Relaxed structures from a DFT study of these cases:
- interstitial Si in VSi2 (P6222)
- Si on V's site in VSi2 (P6222)
- interstitial V in VSi2 (P6222)
- V vacancy in VSi2 (P6222)
- Si vacancy in VSi2 (P6222)
- V on Si's site in VSi2 (P6222)

They can include metastable forms and reference structures, such as a clean host or a free molecule. Learned potentials proposed many of the starting structures, and made any amorphous part.

A periodic cell (Si162V82), relaxed in r2SCAN:
244
Lattice="13.5865 0 0 -6.7932 11.7662 0 0 0 18.989" pbc="T T T"
Si 1.154 0.69 1.029
Si 10.126 0.65 1.049
V -1.115 1.995 1.042
V 3.402 1.966 1.048
V 3.392 9.8 1.048
V 7.909 9.771 1.042
Si -3.333 11.116 1.049
Si 5.64 11.076 1.029
Si 5.643 0.643 1.053
V 7.913 1.963 1.059
Si 1.167 3.319 1.075
Si 5.683 3.288 1.058
Si 10.202 3.322 1.082
Si -1.162 4.585 1.083
Si 3.378 4.571 1.066
Si 7.891 4.568 1.074
V -3.397 5.883 1.083
V 1.138 5.894 1.073
V 5.656 5.872 1.073
Si -1.098 7.198 1.074
Si 3.415 7.195 1.066
Si 7.955 7.181 1.083
Si -3.409 8.444 1.082
Si 5.626 8.448 1.075
Si 1.11 8.478 1.058
V -1.12 9.803 1.059
Si 1.15 11.124 1.053
V 11.323 0.007 3.142
Si 0.002 1.272 3.143
Si 6.792 10.494 3.143
V -4.53 11.759 3.142
V 6.793 0 3.165
Si 4.529 1.275 3.163
Si 9.053 1.285 3.171
Si 2.272 2.644 3.167
Si 6.788 2.644 3.17
Si 11.321 2.642 3.171
V -0.002 3.921 3.172
V 4.529 3.923 3.174
V 9.055 3.925 3.178
Si -2.266 5.202 3.187
Si 2.266 5.2 3.176
Si 6.789 5.199 3.179
Si 0.004 6.567 3.179
Si 4.528 6.567 3.176
Si 9.06 6.564 3.187
V -2.262 7.841 3.178
V 2.264 7.843 3.174
V 6.795 7.845 3.172
Si -4.527 9.124 3.171
Si 0.005 9.122 3.17
Si 4.522 9.122 3.167
Si -2.26 10.481 3.171
Si 2.264 10.492 3.163
Si 3.417 0.638 5.269
Si 7.952 0.637 5.276
Si 12.482 0.637 5.265
V 1.128 1.959 5.267
V 5.657 1.96 5.275
V 10.189 1.961 5.276
Si -1.159 3.281 5.278
Si 3.368 3.282 5.278
Si 7.896 3.282 5.28
Si 1.157 4.56 5.28
Si 5.684 4.56 5.282
Si 10.214 4.559 5.286
V -1.13 5.883 5.283
V 3.397 5.883 5.281
V 7.923 5.884 5.283
Si -3.421 7.207 5.286
Si 1.109 7.206 5.282
Si 5.637 7.206 5.28
Si -1.103 8.484 5.28
Si 3.425 8.484 5.278
Si 7.952 8.485 5.278
V -3.396 9.805 5.276
V 1.136 9.806 5.275
V 5.665 9.807 5.267
Si -5.689 11.129 5.265
Si -1.159 11.129 5.276
Si 3.376 11.129 5.269
Si 1.105 0.638 7.381
Si 5.634 0.639 7.383
Si 10.166 0.636 7.382
V 3.396 1.96 7.383
V 7.926 1.96 7.384
V 12.454 1.958 7.385
Si 1.157 3.28 7.385
Si 5.686 3.282 7.386
Si 10.216 3.28 7.389
Si -1.158 4.558 7.388
Si 3.369 4.559 7.386
Si 7.9 4.56 7.388
V -3.397 5.883 7.389
V 1.132 5.882 7.387
V 5.661 5.884 7.387
Si -1.106 7.206 7.388
Si 3.424 7.207 7.386
Si 7.951 7.208 7.388
Si -3.423 8.486 7.389
Si 1.107 8.485 7.386
Si 5.637 8.487 7.385
V -5.661 9.808 7.385
V -1.132 9.806 7.384
V 3.397 9.806 7.383
Si -3.373 11.13 7.382
Si 1.159 11.128 7.383
Si 5.688 11.128 7.381
V 6.793 0 9.49
V 11.324 0.002 9.494
Si 0 1.276 9.498
Si 4.527 1.276 9.491
Si 9.061 1.278 9.49
Si 2.262 2.641 9.494
Si 6.794 2.645 9.491
Si 11.325 2.644 9.497
V -0.001 3.921 9.496
V 4.528 3.922 9.492
V 9.059 3.923 9.495
Si -2.264 5.199 9.496
Si 2.264 5.198 9.493
Si 6.794 5.201 9.494
Si -0.001 6.565 9.494
Si 4.529 6.568 9.493
Si 9.057 6.568 9.496
V -2.265 7.844 9.495
V 2.265 7.845 9.492
V 6.794 7.845 9.496
Si -4.532 9.122 9.497
Si -0.001 9.121 9.491
Si 4.531 9.125 9.494
Si -2.268 10.488 9.49
Si 2.267 10.49 9.491
Si 6.793 10.49 9.498
V -4.531 11.765 9.494
Si 3.421 0.637 11.601
Si 7.952 0.641 11.593
Si 12.482 0.638 11.614
V 1.133 1.956 11.612
V 5.66 1.963 11.597
V 10.189 1.962 11.603
Si -1.156 3.278 11.611
Si 3.371 3.282 11.599
Si 7.899 3.287 11.599
Si 1.158 4.558 11.601
Si 5.686 4.563 11.597
Si 10.217 4.561 11.604
V -1.131 5.879 11.604
V 3.397 5.883 11.598
V 7.924 5.887 11.604
Si -3.424 7.205 11.604
Si 1.107 7.203 11.597
Si 5.635 7.208 11.601
Si -1.105 8.479 11.599
Si 3.423 8.485 11.599
Si 7.949 8.488 11.611
V -3.396 9.805 11.603
V 1.134 9.804 11.597
V 5.66 9.81 11.612
Si -5.689 11.129 11.614
Si -1.158 11.125 11.593
Si 3.372 11.129 11.601
Si 1.101 0.637 13.736
Si 5.638 0.638 13.692
Si 10.165 0.641 13.708
V 3.397 1.959 13.707
V 7.922 1.962 13.701
V 12.449 1.957 13.737
Si 1.154 3.289 13.712
Si 5.685 3.287 13.701
Si 10.207 3.284 13.708
Si -1.161 4.559 13.716
Si 3.37 4.562 13.703
Si 7.897 4.565 13.709
V -3.397 5.883 13.714
V 1.133 5.884 13.705
V 5.66 5.883 13.705
Si -1.104 7.201 13.709
Si 3.423 7.204 13.703
Si 7.954 7.207 13.716
Si -3.414 8.482 13.708
Si 1.108 8.48 13.701
Si 5.639 8.477 13.712
V -5.656 9.81 13.737
V -1.128 9.804 13.701
V 3.396 9.807 13.707
Si -3.372 11.125 13.708
Si 1.155 11.128 13.692
Si 5.692 11.129 13.736
V 2.285 0.032 15.837
V 6.793 0 15.796
Si 0.021 1.344 15.85
Si 4.552 1.286 15.796
Si 9.017 1.27 15.797
Si 6.783 2.648 15.805
Si 2.29 2.67 15.804
Si 11.293 2.672 15.83
V 0.002 3.929 15.831
V 4.535 3.932 15.806
V 9.05 3.931 15.821
Si -2.265 5.208 15.826
Si 2.27 5.211 15.814
Si 6.787 5.201 15.822
Si 0.006 6.565 15.822
Si 4.523 6.555 15.814
Si 9.058 6.558 15.826
V -2.257 7.835 15.821
V 2.258 7.834 15.806
V 6.792 7.837 15.831
Si -4.5 9.094 15.83
Si 0.01 9.118 15.805
Si 4.503 9.096 15.804
Si 6.773 10.422 15.85
Si -2.224 10.496 15.797
Si 2.242 10.48 15.796
V 4.508 11.735 15.837
V 0 0 17.934
Si 7.896 0.646 17.924
Si 3.515 0.716 17.92
Si 11.785 1.04 17.934
V 5.663 1.968 17.929
V 1.2 2.079 17.934
V 9.935 2.108 17.934
Si 3.392 3.322 17.929
Si 7.821 3.329 17.934
Si -1.137 3.402 17.948
Si 1.181 4.598 17.939
Si 5.664 4.574 17.934
Si 10.181 4.605 17.944
V -1.127 5.888 17.939
V 3.397 5.883 17.934
V 7.921 5.878 17.939
Si -3.388 7.161 17.944
Si 1.129 7.192 17.934
Si 5.613 7.168 17.939
Si -1.027 8.437 17.934
Si 3.401 8.444 17.929
Si 7.93 8.364 17.948
V -3.142 9.658 17.934
V 5.593 9.687 17.934
V 1.131 9.799 17.929
Si -4.992 10.726 17.934
Si 3.279 11.05 17.92
Si -1.103 11.12 17.924

A periodic cell (Si162V82), relaxed in r2SCAN:
244
Lattice="13.5865 0 0 -6.7932 11.7662 0 0 0 18.989" pbc="T T T"
Si 1.112 0.646 1.047
Si 5.643 0.639 1.044
Si 10.171 0.64 1.041
V -1.126 1.966 1.025
V 3.415 1.961 1.034
V 7.936 1.968 1.044
Si 1.18 3.275 1.012
Si 5.694 3.285 1.037
Si 10.24 3.279 1.043
Si -1.149 4.555 0.99
Si 3.386 4.565 1.031
Si 7.892 4.575 1.021
V -3.402 5.891 1.033
V 1.134 5.884 1.034
V 5.657 5.89 1.037
Si -1.106 7.21 1.04
Si 3.423 7.211 1.045
Si 7.933 7.218 1.026
Si -3.427 8.491 1.046
Si 1.108 8.484 1.045
Si 5.634 8.491 1.047
V -5.663 9.813 1.05
V -1.133 9.808 1.047
V 3.401 9.81 1.048
Si 1.164 11.131 1.045
Si 5.691 11.134 1.044
Si -3.37 11.132 1.05
Si 4.55 1.288 3.146
Si 9.072 1.281 3.149
Si 2.318 2.664 3.12
V 4.547 3.936 3.141
V 9.026 3.913 3.087
V 0.044 3.97 3.065
Si -2.208 5.195 3.084
Si 2.289 5.22 3.131
Si 6.781 5.202 3.137
Si 9.038 6.617 3.111
V -2.263 7.856 3.149
Si 0.006 9.131 3.148
V 4.529 11.758 3.144
V 2.267 0.025 3.173
V 6.799 0.001 3.152
Si -0.007 1.324 3.154
Si 6.793 2.644 3.151
Si 11.361 2.654 3.192
Si 0.014 6.582 3.151
Si 4.531 6.575 3.153
V 2.267 7.855 3.156
V 6.795 7.854 3.156
Si -4.531 9.148 3.162
Si 4.531 9.127 3.159
Si -2.256 10.497 3.161
Si 2.264 10.491 3.152
Si 6.792 10.513 3.163
Si 9.935 4.992 4.943
V -0.582 2.965 5.156
Si 1.195 4.627 5.243
Si 3.513 0.596 5.271
Si 7.957 0.63 5.261
Si 12.463 0.575 5.297
V 1.343 1.838 5.263
V 10.18 1.929 5.275
V 5.679 1.96 5.266
Si 3.422 3.29 5.255
Si 7.904 3.282 5.263
Si 5.687 4.563 5.264
V -1.168 5.899 5.262
V 3.4 5.879 5.266
V 7.848 5.933 5.262
Si 1.106 7.216 5.268
Si 5.622 7.214 5.268
Si -3.431 7.334 5.291
Si -1.093 8.496 5.255
Si 3.42 8.482 5.269
Si 7.927 8.5 5.275
V -3.388 9.809 5.277
V 1.136 9.801 5.266
V 5.665 9.81 5.272
Si -5.663 11.087 5.286
Si -1.127 11.116 5.269
Si 3.369 11.109 5.252
Si 11.274 3.86 6.193
Si 10.148 0.538 7.382
Si 1.115 0.594 7.414
Si 5.627 0.63 7.382
V 7.868 1.923 7.388
V 12.41 1.937 7.429
V 3.379 1.955 7.368
Si 1.122 3.259 7.362
Si 5.676 3.284 7.381
Si 3.367 4.555 7.38
Si 7.89 4.566 7.386
V -3.372 5.869 7.376
V 1.19 5.922 7.403
V 5.658 5.88 7.382
Si 3.432 7.204 7.385
Si 7.95 7.208 7.391
Si -1.091 7.27 7.38
Si -3.422 8.497 7.42
Si 1.122 8.493 7.385
Si 5.635 8.478 7.387
V -1.128 9.806 7.388
V 3.392 9.791 7.386
V 7.925 9.789 7.402
Si -3.372 11.114 7.398
Si 1.137 11.109 7.385
Si 5.688 11.103 7.412
Si -0.902 4.795 7.584
Si 9.959 2.974 7.677
Si 9.036 1.246 9.533
Si 0.011 1.263 9.519
Si 4.522 1.276 9.495
Si 2.264 2.637 9.494
Si 6.774 2.647 9.508
V 4.524 3.919 9.493
Si -2.29 5.202 9.541
Si 2.274 5.189 9.507
Si 6.78 5.202 9.498
Si 0.011 6.583 9.522
Si 4.529 6.562 9.496
Si 9.056 6.565 9.498
V -2.26 7.838 9.507
V 2.265 7.841 9.501
V 6.795 7.839 9.5
Si -4.531 9.117 9.514
Si 0 9.124 9.501
Si 4.529 9.116 9.499
Si -2.262 10.484 9.501
Si 2.263 10.474 9.499
Si 6.796 10.476 9.511
V -4.526 11.757 9.507
V -0.004 11.761 9.502
V 4.527 11.76 9.512
Si 11.356 2.633 9.579
V 0.018 3.894 9.554
V 9.022 3.945 9.57
Si 3.423 0.635 11.608
Si 7.935 0.631 11.624
Si 12.478 0.634 11.621
V 1.133 1.96 11.617
V 5.652 1.956 11.611
V 10.18 1.956 11.624
Si 3.371 3.278 11.605
Si 7.877 3.273 11.629
Si 1.171 4.564 11.622
Si 5.679 4.559 11.607
Si 10.213 4.555 11.642
V -1.129 5.882 11.618
V 3.4 5.882 11.608
V 7.923 5.878 11.609
Si -3.424 7.204 11.613
Si 1.116 7.206 11.618
Si 5.634 7.204 11.606
Si -1.104 8.481 11.611
Si 3.423 8.482 11.609
Si 7.949 8.477 11.612
V -3.396 9.801 11.609
V 1.131 9.802 11.611
V 5.659 9.803 11.611
Si -5.686 11.125 11.614
Si -1.162 11.124 11.61
Si 3.365 11.123 11.612
Si -1.151 3.291 11.652
Si 1.107 0.635 13.718
Si 5.634 0.635 13.717
Si 10.163 0.633 13.72
V 3.397 1.958 13.714
V 7.924 1.957 13.722
V 12.455 1.957 13.724
Si 1.16 3.281 13.718
Si 5.686 3.282 13.714
Si 10.213 3.278 13.727
Si -1.158 4.569 13.73
Si 3.373 4.559 13.712
Si 7.899 4.561 13.719
V -3.397 5.884 13.721
V 1.134 5.884 13.719
V 5.661 5.882 13.714
Si -1.107 7.208 13.717
Si 3.424 7.205 13.715
Si 7.951 7.204 13.716
Si -3.422 8.483 13.716
Si 1.106 8.483 13.718
Si 5.635 8.48 13.715
V -5.661 9.803 13.716
V -1.132 9.804 13.717
V 3.397 9.803 13.717
Si -3.371 11.125 13.715
Si 1.158 11.122 13.72
Si 5.687 11.122 13.719
V 2.267 0.001 15.822
V 6.794 0.001 15.822
V 11.323 -0.001 15.823
Si 0.003 1.275 15.82
Si 4.53 1.278 15.82
Si 9.057 1.276 15.823
Si 2.269 2.646 15.817
Si 6.792 2.647 15.821
Si 11.321 2.644 15.82
V 0.004 3.923 15.818
V 4.531 3.924 15.818
V 9.057 3.923 15.822
Si -2.267 5.201 15.825
Si 2.27 5.201 15.817
Si 6.793 5.202 15.819
Si 0.003 6.571 15.82
Si 4.532 6.569 15.819
Si 9.059 6.572 15.821
V -2.263 7.847 15.822
V 2.267 7.845 15.82
V 6.795 7.847 15.821
Si -4.526 9.124 15.82
Si 0.002 9.124 15.823
Si 4.531 9.122 15.822
Si -2.263 10.491 15.822
Si 2.266 10.488 15.824
Si 6.796 10.489 15.823
Si 3.427 0.637 17.925
Si 7.952 0.64 17.928
Si 12.482 0.64 17.925
V 1.138 1.96 17.917
V 5.664 1.962 17.925
V 10.19 1.963 17.923
Si -1.156 3.278 17.907
Si 3.375 3.284 17.919
Si 7.902 3.283 17.923
Si 1.161 4.567 17.916
Si 5.689 4.564 17.923
Si 10.213 4.562 17.926
V -1.131 5.891 17.917
V 3.4 5.888 17.922
V 7.926 5.89 17.919
Si -3.422 7.212 17.926
Si 1.108 7.211 17.925
Si 5.635 7.213 17.925
Si -1.106 8.488 17.928
Si 3.423 8.487 17.928
Si 7.953 8.494 17.924
V -3.395 9.809 17.929
V 1.134 9.808 17.929
V 5.663 9.809 17.928
Si -5.684 11.132 17.93
Si -1.156 11.129 17.928
Si 3.372 11.129 17.929

A periodic cell (Si163V81), relaxed in r2SCAN:
244
Lattice="13.5865 0 0 -6.7932 11.7662 0 0 0 18.989" pbc="T T T"
Si 0 0 0
Si 1.169 3.395 1.042
Si 5.624 8.371 1.042
Si 5.642 0.637 1.058
Si 10.162 0.643 1.061
V -1.103 1.977 1.065
V 3.457 2 1.064
V 7.924 1.958 1.059
Si 5.699 3.283 1.059
Si 10.217 3.29 1.061
Si -1.163 4.588 1.082
Si 3.393 4.577 1.056
Si 7.902 4.553 1.059
V -3.397 5.883 1.063
V 1.134 5.896 1.057
V 5.659 5.87 1.057
Si -1.108 7.213 1.059
Si 3.4 7.189 1.056
Si 7.956 7.178 1.082
Si -3.424 8.476 1.061
Si 1.095 8.484 1.059
V -1.131 9.808 1.059
V 3.336 9.767 1.064
V 7.896 9.789 1.065
Si -3.369 11.124 1.061
Si 1.151 11.129 1.058
Si 1.365 1.006 1.351
Si 5.429 10.76 1.351
V 6.793 0 3.171
V 11.295 0.021 3.236
Si -0.048 1.289 3.242
Si 4.544 1.274 3.182
Si 9.05 1.281 3.172
Si 6.797 2.644 3.172
Si 2.282 2.68 3.207
Si 11.316 2.656 3.172
V 0.001 3.929 3.181
V 4.53 3.923 3.175
V 9.06 3.921 3.171
Si -2.268 5.205 3.179
Si 2.264 5.214 3.171
Si 6.796 5.196 3.171
Si -0.002 6.571 3.171
Si 4.529 6.553 3.171
Si 9.062 6.561 3.179
V -2.266 7.845 3.171
V 2.263 7.843 3.175
V 6.792 7.837 3.181
Si -4.523 9.111 3.172
Si -0.003 9.122 3.172
Si 4.511 9.086 3.207
Si -2.257 10.485 3.172
Si 2.249 10.493 3.182
Si 6.842 10.477 3.242
V -4.502 11.745 3.236
Si 3.442 0.648 5.3
Si 7.947 0.64 5.282
Si 12.473 0.63 5.325
V 1.138 1.963 5.293
V 5.669 1.963 5.285
V 10.19 1.959 5.283
Si -1.159 3.286 5.287
Si 3.386 3.289 5.298
Si 7.901 3.284 5.28
Si 1.162 4.563 5.284
Si 5.691 4.562 5.281
Si 10.215 4.56 5.282
V -1.131 5.882 5.28
V 3.397 5.883 5.285
V 7.925 5.885 5.28
Si -3.422 7.206 5.282
Si 1.102 7.204 5.281
Si 5.631 7.203 5.284
Si -1.108 8.482 5.28
Si 3.407 8.477 5.298
Si 7.952 8.481 5.287
V -3.396 9.808 5.283
V 1.124 9.803 5.285
V 5.655 9.803 5.293
Si -5.679 11.137 5.325
Si -1.154 11.126 5.282
Si 3.352 11.119 5.3
Si 1.108 0.647 7.403
Si 5.637 0.639 7.389
Si 10.163 0.641 7.392
V -1.133 1.964 7.395
V 3.399 1.963 7.395
V 7.926 1.962 7.388
Si 1.158 3.288 7.391
Si 5.689 3.285 7.39
Si 10.215 3.285 7.388
Si -1.158 4.563 7.388
Si 3.371 4.564 7.394
Si 7.9 4.561 7.387
V -3.397 5.883 7.387
V 1.132 5.884 7.389
V 5.661 5.882 7.389
Si -1.107 7.205 7.387
Si 3.422 7.202 7.394
Si 7.951 7.203 7.388
Si -3.422 8.482 7.388
Si 1.105 8.481 7.39
Si 5.635 8.478 7.391
V -5.66 9.802 7.395
V -1.132 9.804 7.388
V 3.395 9.803 7.395
Si -3.37 11.126 7.392
Si 1.157 11.128 7.389
Si 5.685 11.12 7.403
V 2.267 0 9.494
V 6.793 0 9.494
V 11.32 0 9.494
Si 0 1.28 9.494
Si 4.532 1.277 9.495
Si 9.055 1.277 9.494
Si 2.266 2.648 9.495
Si 6.793 2.644 9.494
Si 11.321 2.648 9.494
V 0 3.924 9.494
V 4.53 3.922 9.495
V 9.057 3.922 9.494
Si -2.264 5.201 9.492
Si 2.264 5.201 9.497
Si 6.793 5.198 9.494
Si 0 6.568 9.494
Si 4.529 6.565 9.497
Si 9.057 6.565 9.492
V -2.264 7.844 9.494
V 2.264 7.844 9.495
V 6.793 7.842 9.494
Si -4.527 9.118 9.494
Si 0 9.122 9.494
Si 4.527 9.118 9.495
Si -2.261 10.489 9.494
Si 2.261 10.489 9.495
Si 6.793 10.487 9.494
Si 3.424 0.641 11.597
Si 7.95 0.639 11.6
Si 12.478 0.647 11.586
V 1.133 1.964 11.594
V 5.661 1.962 11.601
V 10.188 1.963 11.594
Si -1.158 3.288 11.598
Si 3.371 3.285 11.601
Si 7.898 3.285 11.599
Si 1.158 4.563 11.601
Si 5.686 4.561 11.602
Si 10.216 4.564 11.595
V -1.132 5.884 11.6
V 3.397 5.883 11.602
V 7.925 5.882 11.6
Si -3.422 7.202 11.595
Si 1.107 7.205 11.602
Si 5.635 7.203 11.601
Si -1.105 8.481 11.599
Si 3.422 8.482 11.601
Si 7.952 8.478 11.598
V -3.395 9.803 11.594
V 1.132 9.804 11.601
V 5.66 9.802 11.594
Si -5.685 11.12 11.586
Si -1.157 11.128 11.6
Si 3.37 11.126 11.597
Si 1.114 0.63 13.664
Si 5.639 0.64 13.707
Si 10.145 0.648 13.689
V 3.397 1.959 13.706
V 7.918 1.963 13.704
V 12.448 1.963 13.696
Si 1.159 3.286 13.702
Si 5.685 3.284 13.709
Si 10.2 3.289 13.691
Si -1.162 4.563 13.705
Si 3.371 4.56 13.707
Si 7.895 4.562 13.708
V -3.397 5.883 13.704
V 1.131 5.882 13.709
V 5.662 5.885 13.709
Si -1.102 7.204 13.708
Si 3.422 7.206 13.707
Si 7.955 7.203 13.705
Si -3.407 8.477 13.691
Si 1.108 8.482 13.709
Si 5.634 8.481 13.702
V -5.655 9.803 13.696
V -1.124 9.803 13.704
V 3.396 9.808 13.706
Si -3.352 11.119 13.689
Si 1.154 11.126 13.707
Si 5.679 11.137 13.664
Si 0.048 1.289 15.747
Si 6.745 10.477 15.747
V 2.291 0.021 15.753
V 6.793 0 15.818
Si 4.536 1.281 15.817
Si 9.042 1.274 15.807
Si 6.79 2.644 15.817
Si 2.27 2.656 15.817
Si 11.304 2.68 15.782
V -0.001 3.929 15.808
V 4.527 3.921 15.818
V 9.057 3.923 15.814
Si -2.264 5.214 15.818
Si 2.268 5.205 15.81
Si 6.791 5.196 15.818
Si 0.002 6.571 15.818
Si 4.525 6.561 15.81
Si 9.057 6.553 15.818
V -2.263 7.843 15.814
V 2.266 7.845 15.818
V 6.794 7.837 15.808
Si -4.511 9.086 15.782
Si 0.003 9.122 15.817
Si 4.523 9.111 15.817
Si -2.249 10.493 15.807
Si 2.257 10.485 15.817
V 4.502 11.745 15.753
Si 12.222 1.006 17.638
Si -5.429 10.76 17.638
Si 3.424 0.643 17.928
Si 7.944 0.637 17.931
V 1.103 1.977 17.924
V 5.662 1.958 17.93
V 10.129 2 17.925
Si 3.37 3.29 17.928
Si 7.888 3.283 17.93
Si -1.169 3.395 17.947
Si 1.163 4.588 17.907
Si 5.685 4.553 17.93
Si 10.194 4.577 17.933
V -1.134 5.896 17.932
V 3.397 5.883 17.926
V 7.928 5.87 17.932
Si -3.4 7.189 17.933
Si 1.108 7.213 17.93
Si 5.63 7.178 17.907
Si 7.962 8.371 17.947
Si -1.095 8.484 17.93
Si 3.424 8.476 17.928
V -3.336 9.767 17.925
V 1.131 9.808 17.93
V 5.691 9.789 17.924
Si -1.151 11.129 17.931
Si 3.369 11.124 17.928

A periodic cell (Si163V81), relaxed in r2SCAN:
244
Lattice="13.5865 0 0 -6.7932 11.7662 0 0 0 18.989" pbc="T T T"
Si 0.71 3.243 0.756
Si 3.817 4.6 0.756
Si 1.108 0.635 1.045
Si 5.655 0.621 1.025
Si 10.158 0.628 1.048
V 12.39 1.927 1.043
V 3.425 1.978 1.042
V 7.937 1.956 1.05
V 1.103 5.865 1.042
V 5.724 5.916 1.042
V 10.177 5.887 1.05
Si -1.128 7.223 1.024
Si 3.419 7.209 1.045
Si 7.956 7.216 1.048
Si -3.429 8.488 1.047
Si 1.099 8.485 1.046
Si 5.637 8.49 1.048
V -1.133 9.805 1.044
V 3.399 9.804 1.047
V 7.921 9.805 1.047
Si -3.366 11.125 1.046
Si 1.163 11.122 1.047
Si 5.684 11.12 1.048
Si 5.789 3.236 1.064
Si 10.19 3.272 1.05
Si -1.261 4.607 1.064
Si 7.924 4.572 1.05
Si 2.264 3.922 2.106
Si 4.619 1.212 3.149
Si -0.093 6.631 3.149
Si -0.005 1.277 3.168
Si 9.064 1.275 3.166
Si 6.818 2.635 3.189
Si 11.316 2.648 3.167
V 4.527 3.888 3.171
V 9.057 3.922 3.169
V 0 3.955 3.172
Si -2.291 5.208 3.189
Si 6.797 5.195 3.167
Si 4.532 6.566 3.168
Si 9.049 6.568 3.166
V 6.79 7.846 3.166
V -2.276 7.852 3.163
V 2.26 7.916 3.17
Si -4.536 9.112 3.165
Si -0.004 9.148 3.163
Si 4.533 9.127 3.165
Si -2.262 10.461 3.163
Si 2.27 10.498 3.165
Si 6.787 10.483 3.165
V -4.527 11.694 3.171
V 0.009 11.757 3.163
V 4.53 11.763 3.166
Si 2.452 2.238 3.457
Si 2.075 5.606 3.458
Si 3.444 0.605 5.314
Si 7.955 0.638 5.277
Si 12.473 0.633 5.278
V 1.1 1.948 5.342
V 5.666 1.956 5.287
V 10.191 1.962 5.278
Si -1.171 3.283 5.279
Si 3.404 3.319 5.348
Si 7.906 3.283 5.286
Si 1.123 4.524 5.348
Si 5.699 4.56 5.279
Si 10.208 4.559 5.286
V -1.139 5.887 5.287
V 3.428 5.895 5.342
V 7.923 5.881 5.278
Si -3.428 7.205 5.277
Si 1.083 7.238 5.314
Si 5.641 7.209 5.278
Si -1.12 8.489 5.278
Si 3.433 8.493 5.289
Si 7.948 8.479 5.278
V -3.397 9.803 5.281
V 1.131 9.806 5.281
V 5.66 9.804 5.277
Si -5.699 11.115 5.289
Si -1.147 11.12 5.278
Si 3.372 11.129 5.278
Si 1.104 0.617 7.407
Si 5.634 0.633 7.391
Si 10.163 0.64 7.386
V -1.131 1.959 7.389
V 3.395 1.954 7.4
V 7.923 1.96 7.387
Si 1.162 3.271 7.431
Si 5.689 3.282 7.394
Si 10.215 3.282 7.389
Si -1.161 4.56 7.394
Si 3.366 4.571 7.431
Si 7.899 4.561 7.389
V -3.396 5.882 7.387
V 1.133 5.889 7.399
V 5.659 5.884 7.389
Si -1.107 7.209 7.391
Si 3.424 7.226 7.407
Si 7.951 7.203 7.386
Si -3.424 8.478 7.388
Si 1.109 8.498 7.404
Si 5.638 8.485 7.389
V -1.133 9.804 7.391
V 3.398 9.812 7.391
V 7.923 9.796 7.391
Si -3.374 11.11 7.404
Si 1.158 11.131 7.388
Si 5.683 11.124 7.389
V 11.321 0 9.495
Si -0.003 1.277 9.499
Si 4.532 1.274 9.498
Si 9.057 1.277 9.494
Si 2.27 2.638 9.509
Si 6.795 2.642 9.495
Si 11.32 2.644 9.495
V -0.003 3.922 9.502
V 4.531 3.921 9.502
V 9.057 3.921 9.493
Si -2.267 5.2 9.495
Si 2.258 5.204 9.509
Si 6.794 5.199 9.495
Si -0.005 6.569 9.498
Si 4.53 6.566 9.499
Si 9.057 6.566 9.494
V -2.266 7.844 9.496
V 2.263 7.846 9.502
V 6.793 7.843 9.495
Si -4.528 9.118 9.496
Si -0.003 9.123 9.5
Si 4.529 9.122 9.496
Si -2.262 10.486 9.5
Si 2.263 10.49 9.496
Si 6.792 10.487 9.496
V -4.528 11.763 9.502
V 0 11.765 9.496
Si 3.424 0.635 11.602
Si 7.952 0.637 11.601
Si 12.478 0.635 11.601
V 1.13 1.958 11.601
V 5.662 1.959 11.601
V 10.189 1.96 11.6
Si -1.163 3.283 11.6
Si 3.372 3.282 11.601
Si 7.9 3.281 11.599
Si 1.156 4.561 11.601
Si 5.69 4.56 11.6
Si 10.214 4.561 11.599
V -1.135 5.883 11.601
V 3.397 5.885 11.601
V 7.925 5.883 11.6
Si -3.424 7.205 11.601
Si 1.103 7.208 11.602
Si 5.636 7.207 11.601
Si -1.109 8.482 11.604
Si 3.423 8.485 11.601
Si 7.95 8.482 11.601
V -3.397 9.804 11.602
V 1.132 9.805 11.602
V 5.66 9.805 11.601
Si -5.689 11.124 11.601
Si -1.157 11.127 11.604
Si 3.37 11.127 11.601
Si 1.107 0.636 13.703
Si 5.637 0.637 13.707
Si 10.161 0.638 13.706
V 3.398 1.958 13.7
V 7.926 1.96 13.706
V 12.451 1.96 13.7
Si 1.15 3.285 13.693
Si 5.691 3.28 13.704
Si 10.212 3.284 13.702
Si -1.163 4.562 13.704
Si 3.378 4.558 13.693
Si 7.902 4.559 13.702
V 1.13 5.885 13.7
V 5.663 5.883 13.7
V 10.189 5.883 13.706
Si -1.109 7.206 13.707
Si 3.421 7.207 13.703
Si 7.953 7.205 13.706
Si -3.423 8.483 13.709
Si 1.105 8.483 13.707
Si 5.635 8.484 13.706
V -5.66 9.804 13.707
V -1.133 9.805 13.709
V 3.395 9.805 13.707
Si -3.371 11.126 13.707
Si 1.157 11.127 13.708
Si 5.686 11.126 13.706
V 2.262 0.001 15.813
V 6.792 0.001 15.815
Si -0.018 1.265 15.796
Si 4.53 1.275 15.809
Si 9.054 1.274 15.814
Si 2.252 2.642 15.771
Si 6.797 2.647 15.812
Si 11.309 2.633 15.798
V -0.005 3.917 15.803
V 4.533 3.926 15.803
V 9.057 3.922 15.811
Si -2.269 5.197 15.812
Si 2.276 5.201 15.771
Si 6.805 5.21 15.798
Si -0.002 6.568 15.809
Si 4.546 6.578 15.795
Si 9.061 6.569 15.814
V -2.264 7.842 15.815
V 2.266 7.843 15.813
V 6.798 7.849 15.811
Si -4.528 9.122 15.816
Si 0.001 9.121 15.813
Si 4.529 9.125 15.813
Si -2.266 10.488 15.813
Si 2.262 10.488 15.816
Si 6.792 10.484 15.813
V 4.523 11.76 15.811
Si 3.429 0.628 17.923
Si 7.953 0.635 17.925
Si 12.475 0.624 17.913
V 1.137 1.927 17.86
V 5.667 1.958 17.915
V 10.188 1.961 17.921
Si 3.356 3.235 17.854
Si -1.198 3.286 17.889
Si 7.911 3.276 17.924
Si 1.172 4.608 17.854
Si 5.726 4.558 17.888
Si 10.203 4.568 17.924
V -1.14 5.886 17.915
V 3.391 5.917 17.86
V 7.927 5.883 17.921
Si -3.425 7.209 17.925
Si 1.099 7.216 17.923
Si 5.639 7.22 17.913
Si -1.11 8.489 17.916
Si 3.423 8.491 17.924
Si 7.952 8.486 17.924
V -3.397 9.807 17.924
V 1.131 9.803 17.924
V 5.66 9.805 17.925
Si -5.688 11.119 17.924
Si -1.156 11.121 17.916
Si 3.369 11.124 17.924
